Relaxed surfaces of Fe2As (R-3m)

Miller indices refer to the conventional cell with roughly a = 5.2 Å, c = 31.2 Å. A slab's termination, or an adsorbate's site, needn't be the most stable one. Unless it was free, the lattice is the bulk crystal's, which may come from another functional.

A (0001) slab with H added as an adsorbate (24 As, 48 Fe and 1 H atoms, net moment 0.6 μB), relaxed in RPBE with the first 62 atoms held:
73
Lattice="5.2117 0 0 0 9.0269 0 0 0 35.5514" pbc="T T F"
As 2.606 4.674 6.02
As 2.606 7.283 6.03
As 2.606 1.444 7.85
Fe 1.261 3.728 7.867
Fe 3.951 3.728 7.867
Fe 1.332 8.164 7.914
Fe 3.88 8.164 7.914
Fe 0 1.485 7.98
As 0 5.983 8.048
Fe 2.606 5.988 8.154
Fe 1.281 2.227 10.037
Fe 3.931 2.227 10.037
Fe 2.606 8.932 10.038
Fe 0 4.387 10.103
As 0 8.979 10.112
As 2.606 4.444 10.16
Fe 1.329 6.751 10.178
Fe 3.882 6.751 10.178
Fe 0 1.549 12.24
As 2.606 1.486 12.196
Fe 1.26 3.711 12.289
Fe 3.951 3.711 12.289
As 0 5.989 12.287
Fe 2.606 6.046 12.322
Fe 1.361 8.239 12.29
Fe 3.85 8.239 12.29
As 0 0.003 14.279
As 2.606 4.501 14.31
Fe 1.278 2.261 14.494
Fe 3.933 2.261 14.494
Fe 0 4.481 14.518
Fe 1.324 6.786 14.53
Fe 3.887 6.786 14.53
Fe 2.606 9.003 14.51
As 2.606 1.501 16.488
As 0 3.008 16.545
As 0 6.019 16.505
As 2.606 7.526 16.563
Fe 2.606 0.024 18.541
Fe 1.324 2.241 18.521
Fe 3.887 2.241 18.521
Fe 0 4.546 18.532
Fe 1.278 6.766 18.557
Fe 3.933 6.766 18.557
As 2.606 4.526 18.741
As 0 9.024 18.771
Fe 2.606 2.981 20.729
Fe 1.361 0.788 20.76
Fe 3.85 0.788 20.76
As 0 3.038 20.764
Fe 1.26 5.316 20.761
Fe 3.952 5.316 20.761
Fe 0 7.479 20.81
As 2.606 7.541 20.854
As 0 0.048 22.939
Fe 1.329 2.276 22.872
Fe 3.882 2.276 22.872
Fe 0 4.64 22.948
As 2.606 4.582 22.89
Fe 2.606 0.095 23.012
Fe 1.281 6.8 23.013
Fe 3.931 6.8 23.013
Fe 2.606 3.001 24.912
As 0 3.045 24.975
Fe 0 7.546 25.126
As 2.606 7.548 25.147
Fe 1.323 0.837 25.168
Fe 3.889 0.837 25.168
Fe 1.261 5.286 25.168
Fe 3.951 5.286 25.168
H 0 0.065 26.078
As 2.606 1.756 27.043
As 2.606 4.365 27.017

A (0001) slab with H added as an adsorbate (24 As, 48 Fe and 1 H atoms, net moment 0.8 μB), relaxed in RPBE with the first 62 atoms held:
73
Lattice="5.2117 0 0 0 9.0269 0 0 0 35.5514" pbc="T T F"
As 2.606 4.674 6.02
As 2.606 7.283 6.03
As 2.606 1.444 7.85
Fe 1.261 3.728 7.867
Fe 3.951 3.728 7.867
Fe 1.332 8.164 7.914
Fe 3.88 8.164 7.914
Fe 0 1.485 7.98
As 0 5.983 8.048
Fe 2.606 5.988 8.154
Fe 1.281 2.227 10.037
Fe 3.931 2.227 10.037
Fe 2.606 8.932 10.038
Fe 0 4.387 10.103
As 0 8.979 10.112
As 2.606 4.444 10.16
Fe 1.329 6.751 10.178
Fe 3.882 6.751 10.178
Fe 0 1.549 12.24
As 2.606 1.486 12.196
Fe 1.26 3.711 12.289
Fe 3.951 3.711 12.289
As 0 5.989 12.287
Fe 2.606 6.046 12.322
Fe 1.361 8.239 12.29
Fe 3.85 8.239 12.29
As 0 0.003 14.279
As 2.606 4.501 14.31
Fe 1.278 2.261 14.494
Fe 3.933 2.261 14.494
Fe 0 4.481 14.518
Fe 1.324 6.786 14.53
Fe 3.887 6.786 14.53
Fe 2.606 9.003 14.51
As 2.606 1.501 16.488
As 0 3.008 16.545
As 0 6.019 16.505
As 2.606 7.526 16.563
Fe 2.606 0.024 18.541
Fe 1.324 2.241 18.521
Fe 3.887 2.241 18.521
Fe 0 4.546 18.532
Fe 1.278 6.766 18.557
Fe 3.933 6.766 18.557
As 2.606 4.526 18.741
As 0 9.024 18.771
Fe 2.606 2.981 20.729
Fe 1.361 0.788 20.76
Fe 3.85 0.788 20.76
As 0 3.038 20.764
Fe 1.26 5.316 20.761
Fe 3.952 5.316 20.761
Fe 0 7.479 20.81
As 2.606 7.541 20.854
As 0 0.048 22.939
Fe 1.329 2.276 22.872
Fe 3.882 2.276 22.872
Fe 0 4.64 22.948
As 2.606 4.582 22.89
Fe 2.606 0.095 23.012
Fe 1.281 6.8 23.013
Fe 3.931 6.8 23.013
Fe 2.606 3.061 24.918
As 0 3.037 24.979
Fe 1.329 0.861 25.101
Fe 3.883 0.861 25.101
Fe 0 7.494 25.135
Fe 1.271 5.293 25.21
Fe 3.941 5.293 25.21
As 2.606 7.591 25.153
H 0 6.022 26.183
As 2.606 1.681 26.988
As 2.606 4.332 27.043

A (0001) slab with Cl added as an adsorbate (24 As, 1 Cl and 48 Fe atoms, net moment 0.1 μB), relaxed in RPBE with the first 62 atoms held:
73
Lattice="5.2117 0 0 0 9.0269 0 0 0 35.5514" pbc="T T F"
As 2.606 4.674 6.02
As 2.606 7.283 6.03
As 2.606 1.444 7.85
Fe 1.261 3.728 7.867
Fe 3.951 3.728 7.867
Fe 1.332 8.164 7.914
Fe 3.88 8.164 7.914
Fe 0 1.485 7.98
As 0 5.983 8.048
Fe 2.606 5.988 8.154
Fe 1.281 2.227 10.037
Fe 3.931 2.227 10.037
Fe 2.606 8.932 10.038
Fe 0 4.387 10.103
As 0 8.979 10.112
As 2.606 4.444 10.16
Fe 1.329 6.751 10.178
Fe 3.882 6.751 10.178
Fe 0 1.549 12.24
As 2.606 1.486 12.196
Fe 1.26 3.711 12.289
Fe 3.951 3.711 12.289
As 0 5.989 12.287
Fe 2.606 6.046 12.322
Fe 1.361 8.239 12.29
Fe 3.85 8.239 12.29
As 0 0.003 14.279
As 2.606 4.501 14.31
Fe 1.278 2.261 14.494
Fe 3.933 2.261 14.494
Fe 0 4.481 14.518
Fe 1.324 6.786 14.53
Fe 3.887 6.786 14.53
Fe 2.606 9.003 14.51
As 2.606 1.501 16.488
As 0 3.008 16.545
As 0 6.019 16.505
As 2.606 7.526 16.563
Fe 2.606 0.024 18.541
Fe 1.324 2.241 18.521
Fe 3.887 2.241 18.521
Fe 0 4.546 18.532
Fe 1.278 6.766 18.557
Fe 3.933 6.766 18.557
As 2.606 4.526 18.741
As 0 9.024 18.771
Fe 2.606 2.981 20.729
Fe 1.361 0.788 20.76
Fe 3.85 0.788 20.76
As 0 3.038 20.764
Fe 1.26 5.316 20.761
Fe 3.952 5.316 20.761
Fe 0 7.479 20.81
As 2.606 7.541 20.854
As 0 0.048 22.939
Fe 1.329 2.276 22.872
Fe 3.882 2.276 22.872
Fe 0 4.64 22.948
As 2.606 4.582 22.89
Fe 2.606 0.095 23.012
Fe 1.281 6.8 23.013
Fe 3.931 6.8 23.013
Fe 2.606 2.999 24.918
As 0 3.041 24.979
Fe 1.253 5.267 25.129
Fe 3.959 5.267 25.129
Fe 0 7.466 25.115
As 2.606 7.484 25.078
Fe 1.366 0.832 25.275
Fe 3.846 0.832 25.275
As 2.606 4.484 27.015
As 2.606 1.98 27.143
Cl 0 8.761 27.059

A (0001) slab with Cl added as an adsorbate (24 As, 1 Cl and 48 Fe atoms, net moment 0.4 μB), relaxed in RPBE with the first 62 atoms held:
73
Lattice="5.2117 0 0 0 9.0269 0 0 0 35.5514" pbc="T T F"
As 2.606 4.674 6.02
As 2.606 7.283 6.03
As 2.606 1.444 7.85
Fe 1.261 3.728 7.867
Fe 3.951 3.728 7.867
Fe 1.332 8.164 7.914
Fe 3.88 8.164 7.914
Fe 0 1.485 7.98
As 0 5.983 8.048
Fe 2.606 5.988 8.154
Fe 1.281 2.227 10.037
Fe 3.931 2.227 10.037
Fe 2.606 8.932 10.038
Fe 0 4.387 10.103
As 0 8.979 10.112
As 2.606 4.444 10.16
Fe 1.329 6.751 10.178
Fe 3.882 6.751 10.178
Fe 0 1.549 12.24
As 2.606 1.486 12.196
Fe 1.26 3.711 12.289
Fe 3.951 3.711 12.289
As 0 5.989 12.287
Fe 2.606 6.046 12.322
Fe 1.361 8.239 12.29
Fe 3.85 8.239 12.29
As 0 0.003 14.279
As 2.606 4.501 14.31
Fe 1.278 2.261 14.494
Fe 3.933 2.261 14.494
Fe 0 4.481 14.518
Fe 1.324 6.786 14.53
Fe 3.887 6.786 14.53
Fe 2.606 9.003 14.51
As 2.606 1.501 16.488
As 0 3.008 16.545
As 0 6.019 16.505
As 2.606 7.526 16.563
Fe 2.606 0.024 18.541
Fe 1.324 2.241 18.521
Fe 3.887 2.241 18.521
Fe 0 4.546 18.532
Fe 1.278 6.766 18.557
Fe 3.933 6.766 18.557
As 2.606 4.526 18.741
As 0 9.024 18.771
Fe 2.606 2.981 20.729
Fe 1.361 0.788 20.76
Fe 3.85 0.788 20.76
As 0 3.038 20.764
Fe 1.26 5.316 20.761
Fe 3.952 5.316 20.761
Fe 0 7.479 20.81
As 2.606 7.541 20.854
As 0 0.048 22.939
Fe 1.329 2.276 22.872
Fe 3.882 2.276 22.872
Fe 0 4.64 22.948
As 2.606 4.582 22.89
Fe 2.606 0.095 23.012
Fe 1.281 6.8 23.013
Fe 3.931 6.8 23.013
Fe 2.606 3.051 24.933
As 0 3.028 24.984
Fe 1.32 0.854 25.088
Fe 3.891 0.854 25.088
Fe 0 7.572 25.126
As 2.606 7.617 25.099
Fe 1.294 5.286 25.295
Fe 3.918 5.286 25.295
As 2.606 1.586 27.002
As 2.606 4.126 27.123
Cl 0 6.389 27.162

A (0001) slab (24 As and 48 Fe atoms), relaxed in RPBE with the first 62 atoms held:
72
Lattice="5.2117 0 0 0 9.0269 0 0 0 35.5514" pbc="T T F"
As 2.606 4.674 6.02
As 2.606 7.283 6.03
As 2.606 1.444 7.85
Fe 1.261 3.728 7.867
Fe 3.951 3.728 7.867
Fe 1.332 8.164 7.914
Fe 3.88 8.164 7.914
Fe 0 1.485 7.98
As 0 5.983 8.048
Fe 2.606 5.988 8.154
Fe 1.281 2.227 10.037
Fe 3.931 2.227 10.037
Fe 2.606 8.932 10.038
Fe 0 4.387 10.103
As 0 8.979 10.112
As 2.606 4.444 10.16
Fe 1.329 6.751 10.178
Fe 3.882 6.751 10.178
Fe 0 1.549 12.24
As 2.606 1.486 12.196
Fe 1.26 3.711 12.289
Fe 3.951 3.711 12.289
As 0 5.989 12.287
Fe 2.606 6.046 12.322
Fe 1.361 8.239 12.29
Fe 3.85 8.239 12.29
As 0 0.003 14.279
As 2.606 4.501 14.31
Fe 1.278 2.261 14.494
Fe 3.933 2.261 14.494
Fe 0 4.481 14.518
Fe 1.324 6.786 14.53
Fe 3.887 6.786 14.53
Fe 2.606 9.003 14.51
As 2.606 1.501 16.488
As 0 3.008 16.545
As 0 6.019 16.505
As 2.606 7.526 16.563
Fe 2.606 0.024 18.541
Fe 1.324 2.241 18.521
Fe 3.887 2.241 18.521
Fe 0 4.546 18.532
Fe 1.278 6.766 18.557
Fe 3.933 6.766 18.557
As 2.606 4.526 18.741
As 0 9.024 18.771
Fe 2.606 2.981 20.729
Fe 1.361 0.788 20.76
Fe 3.85 0.788 20.76
As 0 3.038 20.764
Fe 1.26 5.316 20.761
Fe 3.952 5.316 20.761
Fe 0 7.479 20.81
As 2.606 7.541 20.854
As 0 0.048 22.939
Fe 1.329 2.276 22.872
Fe 3.882 2.276 22.872
Fe 0 4.64 22.948
As 2.606 4.582 22.89
Fe 2.606 0.095 23.012
Fe 1.281 6.8 23.013
Fe 3.931 6.8 23.013
Fe 2.606 3.031 24.898
As 0 3.043 25.001
Fe 1.332 0.859 25.135
Fe 3.88 0.859 25.135
Fe 0 7.526 25.073
Fe 1.264 5.291 25.183
Fe 3.948 5.291 25.183
As 2.606 7.577 25.199
As 2.606 1.729 27.022
As 2.606 4.341 27.031
